Relaxed structures from a DFT study of a free-standing (010) film of 2 cation layers cut from polar orthorhombic (Pca21) ZrO2; polar axis c, with 2 H2O taken up on each face per 27 Å² cell

They can include metastable forms, forms that only their symmetry keeps from distorting, and reference structures, such as a clean host or a free molecule. Many lattices were held, and may come from another functional. Learned potentials proposed many of the starting structures, and made any amorphous part.

A film (8 H, 12 O and 4 Zr atoms), relaxed in r2SCAN+rVV10:
24
Lattice="5.0847 0 0 0 5.2732 0 0 0 20.5" pbc="T T F"
H 2.651 3.643 7.017
H 0.107 4.216 7.016
H 3.301 0.456 7.274
H 0.76 2.129 7.276
O 3.518 3.269 7.263
O 0.975 4.588 7.262
O 3.172 0.615 8.214
O 0.63 1.967 8.215
Zr 1.205 0.097 9.089
Zr 3.747 2.483 9.088
O 2.473 3.947 10.043
O 5.016 3.907 10.043
O 2.473 1.31 10.457
O 5.015 1.271 10.456
Zr 1.205 2.734 11.411
Zr 3.747 5.12 11.411
O 3.171 3.252 12.286
O 0.63 4.604 12.284
O 3.517 0.633 13.237
O 0.974 1.951 13.238
H 3.301 3.093 13.225
H 0.761 4.768 13.222
H 2.651 1.006 13.483
H 0.106 1.58 13.484

A film (8 H, 12 O and 4 Zr atoms), relaxed in r2SCAN+rVV10:
24
Lattice="5.0847 0 0 0 5.2732 0 0 0 20.6" pbc="T T F"
H 2.664 3.674 7.021
H 0.124 4.249 7.022
H 3.319 0.484 7.286
H 0.772 2.162 7.282
O 3.532 3.303 7.268
O 0.991 4.623 7.269
O 3.187 0.649 8.225
O 0.643 2.004 8.222
Zr 1.218 0.135 9.095
Zr 3.761 2.522 9.095
O 2.483 3.977 10.053
O 5.026 3.952 10.053
O 2.485 1.346 10.461
O 5.028 1.31 10.461
Zr 1.228 2.77 11.42
Zr 3.77 5.16 11.419
O 3.224 3.28 12.279
O 0.681 4.648 12.281
H 3.379 3.123 13.215
H 0.835 4.8 13.217
O 3.465 0.645 13.252
O 0.923 2.008 13.251
H 4.257 1.11 13.579
H 1.714 1.541 13.576

A film (8 H, 12 O and 4 Zr atoms), relaxed in r2SCAN+rVV10:
24
Lattice="5.0847 0 0 0 5.2732 0 0 0 20.6" pbc="T T F"
H 4.258 3.725 6.981
H 1.716 4.159 6.978
H 3.381 0.466 7.342
H 0.84 2.148 7.345
O 3.467 3.258 7.307
O 0.924 4.622 7.306
O 3.225 0.618 8.278
O 0.683 1.989 8.28
Zr 1.229 0.107 9.139
Zr 3.771 2.497 9.139
O 5.026 3.928 10.098
O 2.483 3.951 10.098
O 2.484 1.314 10.501
O 5.026 1.292 10.501
Zr 1.229 2.744 11.46
Zr 3.772 5.134 11.46
O 3.225 3.255 12.321
O 0.683 4.625 12.32
O 3.467 0.622 13.292
O 0.924 1.986 13.293
H 3.381 3.102 13.258
H 0.841 4.786 13.254
H 4.259 1.089 13.619
H 1.717 1.523 13.622
